Relaxed point defects in In8Al8S9Se7 (P-1)

Each is one defect in a periodic cell, named by the atoms that it adds and removes. Nearby atoms may have rearranged, and its site needn't be the most stable one. Unless it was free, the lattice is the bulk crystal's, which may come from another functional.

In in place of one Se atom (Al32In33S36Se27, charge +3), loosely relaxed in r2SCAN+rVV10:
128
Lattice="-0.1579 14.8013 -0.0873 -1.7161 1.5521 15.3973 14.6124 7.4028 -0.0983" pbc="T T T"
In 10.719 17.538 0.391
Se 9.027 10.211 0.873
Se 9.351 13.931 0.935
Se 1.616 10.169 1.025
Se 1.833 2.781 1.067
Se 1.934 6.5 1.131
Se 9.332 6.478 1.084
Se 1.806 13.884 1.055
In 5.904 10.185 1.607
In 4.893 17.564 1.597
In 12.452 21.455 1.637
In 5.098 6.635 1.71
In 13.178 10.165 1.734
In 4.989 13.805 1.652
In 12.537 13.817 1.694
In 13.476 17.502 1.807
Al 9.147 8.45 2.448
Al 9.163 12.026 2.407
Al 1.768 12.031 2.532
Al 1.693 15.75 2.518
Al 1.844 4.629 2.589
Al 1.83 8.366 2.589
Al 9.134 15.469 2.654
Al 9.034 19.929 2.87
S 7.16 15.775 3.515
S 7.217 4.564 3.625
S 7.273 12.064 3.63
S 10.976 19.325 3.634
S 7.274 8.36 3.713
S 10.984 12.052 3.715
S -0.022 4.587 3.829
S 3.708 4.635 3.846
S -0.067 8.326 3.839
S 10.957 8.326 3.792
S -0.123 11.961 3.772
S 3.606 12.069 3.801
S 3.56 15.726 3.793
S 10.971 15.665 3.832
S -0.002 0.9 3.883
S 3.658 8.304 3.889
Al 7.207 17.558 4.892
Al 7.297 10.244 4.967
Al 10.956 10.223 5.016
Al 10.862 17.561 5.046
Al 3.668 10.219 5.079
Al 0.086 2.763 5.163
Al 3.711 2.793 5.153
Al 0.026 10.171 5.164
In 5.714 5.981 5.891
In 9.057 7.164 5.933
In 5.517 13.414 5.851
In 12.837 13.436 5.912
In 1.699 14.299 5.893
In 12.667 20.836 5.874
In 1.837 6.916 5.957
In 8.913 14.291 6.024
S 5.522 10.448 6.327
S 5.443 17.746 6.27
Se 9.102 10.102 6.531
Se 12.807 10.345 6.492
Se 8.978 17.477 6.476
Se 12.736 17.741 6.486
Se 1.91 2.654 6.692
Se 1.87 10.08 6.653
Se 10.849 13.642 8.621
Se 3.628 13.723 8.608
Se 10.794 21.105 8.559
Se 3.707 6.277 8.674
Se -0.121 13.453 8.729
Se -0.043 6.018 8.812
S 7.228 13.351 8.842
S 7.319 5.946 8.873
In 6.996 17.772 9.067
In 7.119 10.338 9.301
In 3.761 9.391 9.392
In -0.103 10.302 9.422
In 3.634 16.862 9.365
In 10.859 16.873 9.402
In -0.072 2.913 9.467
In 10.972 9.451 9.474
Al 1.794 13.583 10.126
Al 8.983 20.903 10.098
Al 12.616 21.01 10.095
Al 1.873 6.161 10.213
Al 5.527 6.168 10.207
Al 9.036 13.519 10.165
Al 5.426 13.585 10.16
Al 12.678 13.587 10.153
S 9.065 19.025 11.342
S 1.895 8.078 11.398
S 1.747 11.752 11.433
S 9.026 15.414 11.404
S 1.764 15.472 11.364
S 5.449 15.464 11.435
S 12.71 15.457 11.422
S 12.769 19.168 11.392
S 12.664 22.819 11.447
S 1.857 4.319 11.494
S 5.601 7.996 11.533
S 9.121 7.969 11.451
S 9.079 11.671 11.452
S 5.476 11.761 11.494
S 12.791 11.764 11.494
S 5.411 19.137 11.457
Al 10.908 19.106 12.629
Al 3.588 11.749 12.718
Al 10.917 11.709 12.745
Al 10.854 15.346 12.715
Al 3.578 15.385 12.706
Al 3.681 4.351 12.793
Al 10.939 7.93 12.778
Al 3.694 7.97 12.755
In 7.335 17.294 13.084
In 7.669 9.844 13.42
In -0.194 13.547 13.4
In 0.426 2.464 13.545
In 0.373 9.713 13.518
In 6.882 13.586 13.487
In -0.494 6.223 13.581
In 6.874 6.15 13.564
Se 3.452 17.268 14.147
Se 10.863 17.27 14.144
Se 10.777 9.825 14.197
Se 3.488 9.868 14.172
Se 3.668 13.577 14.241
Se 10.904 20.887 14.236
Se 3.832 6.181 14.315
Se 11.023 13.551 14.262

In in place of one Se atom (Al32In33S36Se27, charge -1), relaxed in r2SCAN+rVV10:
128
Lattice="-0.1579 14.8013 -0.0873 -1.7161 1.5521 15.3973 14.6124 7.4028 -0.0983" pbc="T T T"
Se 1.733 10.198 0.933
Se 8.865 17.614 0.911
Se 1.954 6.483 1.028
Se 9.051 10.207 0.983
Se 9.146 13.911 1.03
Se 1.678 2.754 1.054
Se 9.327 6.512 1.107
Se 1.936 13.923 1.054
In 13.213 10.063 1.615
In 12.295 13.831 1.587
In 13.177 17.542 1.611
In 5.105 6.495 1.721
In 5.796 10.155 1.687
In 5.801 17.528 1.719
In 12.218 21.242 1.705
In 5.062 14.022 1.773
Al 9.03 15.815 2.449
Al 1.788 4.634 2.514
Al 1.838 8.38 2.457
Al 9.131 8.41 2.528
Al 1.838 12.021 2.466
Al 9.072 12.04 2.492
Al 1.689 15.769 2.523
Al 9.009 19.423 2.464
S 10.956 15.7 3.63
S 7.256 4.65 3.737
S -0.009 8.308 3.743
S -0.034 12.01 3.705
S 7.213 12.036 3.746
S -0.094 4.6 3.755
S 3.63 4.698 3.783
S 3.661 8.33 3.795
S 7.254 8.328 3.782
S 3.668 12.059 3.759
S 3.529 15.726 3.826
S 7.245 15.752 3.833
S 10.827 19.424 3.78
S -0.03 0.883 3.862
S 10.927 8.346 3.893
S 10.844 12.143 3.883
Al 0.111 10.179 5.009
Al 3.686 10.216 5.045
Al 10.906 17.499 5.012
Al 0.027 2.777 5.09
Al 3.627 2.856 5.061
Al 7.278 10.198 5.052
Al 10.898 10.246 5.105
Al 7.208 17.686 5.089
In 9.35 14.337 5.658
In 1.863 7.024 5.849
In 9.042 6.966 5.848
In 5.543 6.03 5.923
In 5.536 13.442 5.927
In 13.043 13.459 5.871
In 1.694 14.358 5.881
In 12.8 20.744 5.853
S 5.274 17.899 6.247
Se 12.869 17.736 6.35
S 5.485 10.382 6.374
Se 12.811 10.419 6.5
Se 1.84 2.691 6.615
Se 1.889 10.061 6.58
Se 9.065 10.085 6.623
In 9.074 17.328 6.967
Se 10.827 20.894 8.544
Se 10.969 13.775 8.605
Se 3.736 6.227 8.716
Se -0.075 13.469 8.747
Se 3.651 13.752 8.667
Se 0.032 6.014 8.813
S 7.251 13.471 8.835
In 6.812 17.601 8.844
S 7.315 5.829 8.899
In 10.854 16.92 9.23
In 7.067 10.397 9.313
In 11.008 9.425 9.406
In 3.79 16.997 9.431
In 0.201 2.809 9.493
In 3.587 9.54 9.482
In -0.688 9.945 9.529
Al 9.111 13.575 10.094
Al 9 20.824 10.081
Al 12.661 20.947 10.082
Al 1.92 6.169 10.245
Al 1.809 13.548 10.19
Al 12.763 13.542 10.161
Al 5.466 13.654 10.197
Al 5.542 6.127 10.257
S 9.155 7.954 11.349
S 9.126 11.679 11.312
S 9.207 15.481 11.297
S 9.124 18.974 11.341
S 12.667 22.834 11.324
S 12.807 11.661 11.402
S 5.603 8.034 11.483
S 1.935 8.058 11.467
S 1.866 11.693 11.457
S 5.548 11.819 11.521
S 1.746 15.397 11.487
S 5.464 15.492 11.513
S 12.851 19.201 11.517
S 1.85 4.365 11.578
S 12.958 15.292 11.58
S 5.417 19.158 11.575
Al 10.934 11.702 12.644
Al 10.969 7.92 12.692
Al 10.993 15.345 12.682
Al 10.919 19.107 12.681
Al 3.761 7.985 12.785
Al 3.669 11.786 12.766
Al 3.591 15.384 12.767
Al 3.69 4.378 12.868
In 7.656 17.251 13.257
In 7.707 9.835 13.43
In 0.451 9.886 13.482
In -0.467 13.681 13.512
In 0.455 2.408 13.634
In -0.38 6.067 13.571
In 6.977 6.208 13.588
In 6.897 13.66 13.563
Se 10.789 9.827 14.101
Se 10.853 17.223 14.134
Se 3.622 9.887 14.202
Se 10.984 13.508 14.193
Se 3.357 17.275 14.199
Se 10.939 20.956 14.185
Se 3.798 13.592 14.324
Se 3.84 6.216 14.379

In in place of one Se atom (Al32In33S36Se27, charge -3), relaxed in r2SCAN+rVV10:
128
Lattice="-0.1579 14.8013 -0.0873 -1.7161 1.5521 15.3973 14.6124 7.4028 -0.0983" pbc="T T T"
Se 8.969 17.499 0.872
Se 1.664 2.746 0.974
Se 1.939 6.517 1.037
Se 9.043 10.099 0.978
Se 1.651 10.154 0.973
Se 9.273 13.847 1.018
Se 1.841 13.859 0.984
Se 9.302 6.459 1.078
In 5.063 6.607 1.641
In 5.748 17.524 1.632
In 5.942 10.05 1.723
In 12.935 10.16 1.733
In 13.149 17.538 1.661
In 12.261 21.369 1.697
In 5.065 13.84 1.755
In 12.292 14.071 1.778
Al 1.651 15.745 2.418
Al 9.068 19.333 2.377
Al 1.8 4.608 2.451
Al 1.804 8.366 2.527
Al 1.804 12.001 2.461
Al 9.146 11.965 2.465
Al 9.015 15.721 2.467
Al 9.142 8.306 2.58
S 7.229 11.908 3.631
S 7.062 15.62 3.576
S 10.934 19.391 3.632
S 7.353 4.471 3.712
S -0.052 4.6 3.73
S 3.692 4.657 3.652
S -0.057 11.993 3.717
S 11.008 11.962 3.708
S 3.519 15.697 3.672
S -0.022 0.876 3.82
S 3.657 8.329 3.819
S 7.25 8.264 3.786
S 10.988 8.273 3.839
S 3.634 12.062 3.75
S -0.015 8.285 3.851
S 10.776 15.677 3.876
Al 3.667 2.815 4.929
Al 7.355 10.125 5.046
Al 3.704 10.227 5.048
Al 7.205 17.4 5.002
Al 0.054 2.77 5.051
Al 10.946 10.149 5.077
Al 0.108 10.188 5.063
Al 10.872 17.626 5.075
In 5.683 6.064 5.633
In 1.851 14.379 5.816
In 12.88 20.885 5.821
In 1.889 6.964 5.918
In 5.854 13.357 5.891
In 12.782 13.366 5.858
In 9.185 5.621 6.083
In 8.784 14.564 6.06
S 5.293 17.768 6.137
S 5.534 10.379 6.34
Se 12.868 17.814 6.384
Se 1.912 2.707 6.497
Se 12.855 10.335 6.486
Se 1.914 10.075 6.599
Se 9.129 10.217 6.589
In 9.031 17.413 6.929
Se 3.613 13.584 8.646
Se 10.913 13.551 8.636
Se 10.803 21.215 8.568
Se -0.086 13.647 8.727
In 6.954 18.092 8.652
Se 3.683 5.967 8.771
Se -0.021 6.255 8.812
S 7.253 6.163 8.926
S 7.218 13.4 8.88
In 10.89 16.648 8.964
In 7.188 10.345 9.249
In 11.117 9.594 9.383
In -0.711 9.7 9.488
In 4.199 17.532 9.498
In 1.176 2.464 9.614
In 3.495 9.983 9.55
Al 9.062 13.554 10.142
Al 8.969 21.011 10.09
Al 12.652 21.034 10.067
Al 1.789 13.547 10.163
Al 12.743 13.508 10.183
Al 5.401 13.633 10.184
Al 1.85 6.201 10.265
Al 5.469 6.235 10.295
S 9.187 15.523 11.216
S 9.009 19.113 11.283
S 9.157 8.081 11.429
S 1.833 11.676 11.426
S 9.068 11.729 11.447
S 5.456 15.516 11.431
S 12.739 19.186 11.362
S 12.702 22.861 11.401
S 1.909 8.108 11.455
S 5.556 8.115 11.52
S 12.794 11.68 11.487
S 5.495 11.802 11.525
S 1.698 15.299 11.593
S 12.88 15.297 11.576
S 5.342 19.238 11.613
S 1.725 4.487 11.741
Al 10.84 19.16 12.574
Al 10.988 7.985 12.731
Al 10.925 11.765 12.719
Al 3.623 15.426 12.736
Al 10.916 15.389 12.667
Al 3.707 8.047 12.788
Al 3.625 11.831 12.774
Al 3.624 4.46 12.93
In 7.647 17.274 13.247
In 0.355 9.892 13.423
In 7.729 9.867 13.503
In -0.56 13.571 13.5
In 6.914 13.663 13.529
In 0.368 2.437 13.646
In -0.465 6.123 13.637
In 6.988 6.285 13.605
Se 10.75 17.3 14.057
Se 3.487 9.939 14.202
Se 10.809 9.874 14.17
Se 10.903 13.598 14.239
Se 3.37 17.303 14.186
Se 10.913 20.956 14.158
Se 3.838 13.633 14.303
Se 3.839 6.307 14.42

In in place of one Se atom (Al32In33S36Se27, charge +2, atomic moments summing to 0.5 μB), relaxed in r2SCAN+rVV10:
128
Lattice="-0.1579 14.8013 -0.0873 -1.7161 1.5521 15.3973 14.6124 7.4028 -0.0983" pbc="T T T"
In 10.559 17.684 0.092
Se 9.025 10.164 0.913
Se 1.522 10.172 1.013
Se 9.28 14.058 0.987
Se 1.828 2.783 1.074
Se 9.341 6.306 1.06
Se 1.911 6.498 1.134
Se 1.826 13.889 1.076
In 5.897 10.132 1.605
In 5.072 6.616 1.748
In 13.181 10.157 1.727
In 5.011 13.823 1.716
In 12.365 13.923 1.658
In 5.019 17.576 1.738
In 12.351 21.359 1.7
In 13.293 17.521 1.845
Al 9.129 8.303 2.435
Al 9.128 12.074 2.396
Al 1.735 12.014 2.527
Al 1.697 15.762 2.528
Al 9.083 15.91 2.525
Al 9.055 19.272 2.528
Al 1.831 4.626 2.592
Al 1.76 8.378 2.571
S 7.233 12.01 3.612
S 7.155 15.718 3.64
S 7.262 4.547 3.664
S 7.251 8.276 3.692
S 10.966 12.028 3.686
S -0.032 4.584 3.836
S 10.94 8.259 3.781
S -0.139 11.966 3.797
S 3.583 12.062 3.789
S 3.56 15.74 3.82
S 10.901 19.397 3.767
S 0.001 0.887 3.889
S 3.693 4.634 3.865
S -0.112 8.326 3.856
S 3.608 8.308 3.853
S 10.885 15.695 3.853
Al 7.292 10.173 4.939
Al 7.167 17.555 4.937
Al 10.922 10.181 4.976
Al 3.656 10.21 5.061
Al 10.868 17.578 5.084
Al 0.073 2.755 5.16
Al 3.688 2.802 5.188
Al 0.018 10.168 5.174
In 9.063 6.978 5.831
In 8.936 14.329 5.79
In 5.708 5.993 5.905
In 1.811 6.91 5.932
In 5.59 13.366 5.867
In 12.762 13.414 5.857
In 1.718 14.281 5.89
In 12.683 20.847 5.876
S 5.516 10.388 6.304
S 5.408 17.782 6.321
Se 9.087 10.061 6.493
Se 12.774 10.323 6.462
Se 8.964 17.451 6.515
Se 12.749 17.746 6.524
Se 1.882 2.649 6.714
Se 1.874 10.072 6.652
Se 3.652 13.73 8.645
Se 10.87 13.667 8.634
Se 10.812 21.131 8.558
Se 3.721 6.289 8.679
Se -0.08 13.476 8.736
Se -0.026 6.019 8.81
S 7.328 5.949 8.875
S 7.241 13.375 8.863
In 7.041 17.764 9.055
In 7.159 10.384 9.293
In 3.775 9.409 9.4
In 10.946 9.477 9.423
In -0.059 10.326 9.419
In 10.884 16.838 9.362
In 3.66 16.858 9.394
In -0.068 2.921 9.465
Al 8.996 20.919 10.092
Al 12.643 21.034 10.079
Al 1.885 6.166 10.215
Al 5.539 6.168 10.209
Al 9.058 13.538 10.172
Al 1.818 13.598 10.163
Al 5.452 13.591 10.197
Al 12.697 13.594 10.157
S 9.089 19.04 11.333
S 1.908 8.079 11.408
S 9.055 15.434 11.415
S 1.789 15.485 11.399
S 12.754 15.466 11.426
S 12.806 19.191 11.375
S 12.684 22.862 11.407
S 1.879 4.322 11.498
S 5.618 7.995 11.54
S 9.128 7.978 11.452
S 9.096 11.692 11.463
S 1.78 11.758 11.455
S 5.507 11.766 11.526
S 12.815 11.773 11.499
S 5.475 15.474 11.468
S 5.427 19.14 11.465
Al 10.942 19.119 12.599
Al 10.966 7.973 12.746
Al 10.94 11.732 12.746
Al 3.617 11.762 12.743
Al 3.602 15.391 12.74
Al 10.895 15.361 12.711
Al 3.7 4.354 12.802
Al 3.708 7.97 12.76
In 7.38 17.288 13.073
In -0.293 13.611 13.442
In 6.863 6.166 13.542
In 0.396 9.778 13.526
In 7.709 9.86 13.494
In 0.468 2.49 13.589
In -0.465 6.236 13.594
In 6.901 13.597 13.559
Se 10.902 17.292 14.123
Se 10.806 9.846 14.197
Se 3.503 9.866 14.177
Se 3.466 17.282 14.17
Se 10.988 20.925 14.186
Se 3.867 6.183 14.322
Se 3.705 13.583 14.277
Se 11.05 13.572 14.27

In in place of one Se atom (Al32In33S36Se27, charge -2, atomic moments summing to 0.4 μB), loosely relaxed in r2SCAN+rVV10:
128
Lattice="-0.1579 14.8013 -0.0873 -1.7161 1.5521 15.3973 14.6124 7.4028 -0.0983" pbc="T T T"
Se 8.969 17.519 0.863
Se 1.694 2.736 0.979
Se 1.944 6.509 1.037
Se 9.028 10.116 1.002
Se 1.683 10.158 0.977
Se 1.887 13.863 1.021
Se 9.248 13.854 1.031
Se 9.337 6.476 1.081
In 5.093 6.616 1.635
In 5.711 17.523 1.622
In 13.211 17.535 1.609
In 5.951 10.088 1.748
In 13.001 10.145 1.724
In 12.316 13.998 1.719
In 12.256 21.352 1.71
In 5.07 13.867 1.754
Al 1.67 15.75 2.444
Al 9.051 19.345 2.366
Al 1.804 4.604 2.453
Al 1.82 8.359 2.523
Al 1.823 11.997 2.485
Al 9.149 11.979 2.493
Al 9.035 15.749 2.453
Al 9.141 8.319 2.594
S -0.049 4.596 3.729
S 7.309 4.596 3.671
S 3.691 4.653 3.664
S -0.046 11.986 3.728
S 7.252 11.959 3.694
S 11.013 11.964 3.733
S 3.53 15.696 3.719
S 7.128 15.704 3.652
S 10.858 19.387 3.717
S -0.009 0.873 3.841
S -0.014 8.278 3.829
S 3.666 8.317 3.823
S 7.253 8.283 3.812
S 3.649 12.059 3.785
S 10.83 15.635 3.826
S 10.972 8.251 3.882
Al 3.658 2.822 4.954
Al 7.19 17.568 4.971
Al 0.058 2.774 5.062
Al 7.356 10.146 5.071
Al 10.94 10.148 5.094
Al 0.111 10.17 5.055
Al 3.705 10.208 5.059
Al 10.907 17.538 5.056
In 5.48 6.098 5.726
In 9.134 5.748 5.932
In 1.826 6.964 5.926
In 5.714 13.349 5.931
In 12.795 13.362 5.895
In 1.812 14.406 5.851
In 12.9 20.847 5.853
In 8.88 14.66 5.968
S 5.296 17.82 6.15
S 5.526 10.381 6.364
Se 12.868 17.772 6.384
Se 1.907 2.712 6.527
Se 12.857 10.34 6.497
Se 1.909 10.038 6.605
Se 9.129 10.233 6.618
In 9.029 17.508 6.919
Se 10.82 21.111 8.548
Se 3.624 13.577 8.647
Se 10.917 13.701 8.598
Se -0.084 13.597 8.727
In 6.867 17.89 8.691
Se 3.688 5.976 8.753
Se -0.012 6.221 8.795
S 7.267 5.991 8.901
S 7.222 13.429 8.852
In 10.822 16.93 9.147
In 7.215 10.318 9.273
In 11.144 9.541 9.36
In -0.7 9.78 9.513
In 3.522 10.05 9.506
In 4.053 17.484 9.483
In 0.951 2.479 9.615
Al 12.731 13.534 10.146
Al 9.075 13.575 10.107
Al 8.979 20.934 10.066
Al 12.655 21.01 10.07
Al 1.794 13.543 10.164
Al 5.424 13.638 10.183
Al 1.855 6.2 10.252
Al 5.487 6.188 10.27
S 9.164 15.512 11.251
S 9.075 19.043 11.272
S 9.146 8.017 11.386
S 1.918 8.103 11.441
S 1.841 11.677 11.431
S 9.089 11.72 11.377
S 12.791 11.69 11.428
S 5.445 15.512 11.439
S 12.784 19.205 11.423
S 12.686 22.851 11.377
S 5.584 8.07 11.489
S 5.501 11.804 11.52
S 1.698 15.312 11.56
S 12.88 15.313 11.553
S 5.332 19.189 11.585
S 1.73 4.471 11.709
Al 10.872 19.136 12.615
Al 10.969 7.97 12.708
Al 10.928 11.748 12.674
Al 3.608 15.42 12.735
Al 10.924 15.376 12.669
Al 3.729 8.036 12.756
Al 3.637 11.819 12.778
Al 3.622 4.436 12.916
In 7.638 17.275 13.238
In 0.403 9.839 13.469
In 7.732 9.876 13.481
In -0.524 13.607 13.503
In 6.902 13.669 13.545
In -0.445 6.132 13.58
In 6.981 6.269 13.572
In 0.368 2.417 13.672
Se 10.791 9.866 14.135
Se 10.782 17.269 14.085
Se 3.537 9.917 14.194
Se 10.919 13.566 14.215
Se 3.348 17.292 14.191
Se 10.912 20.96 14.154
Se 3.809 13.631 14.304
Se 3.839 6.29 14.392
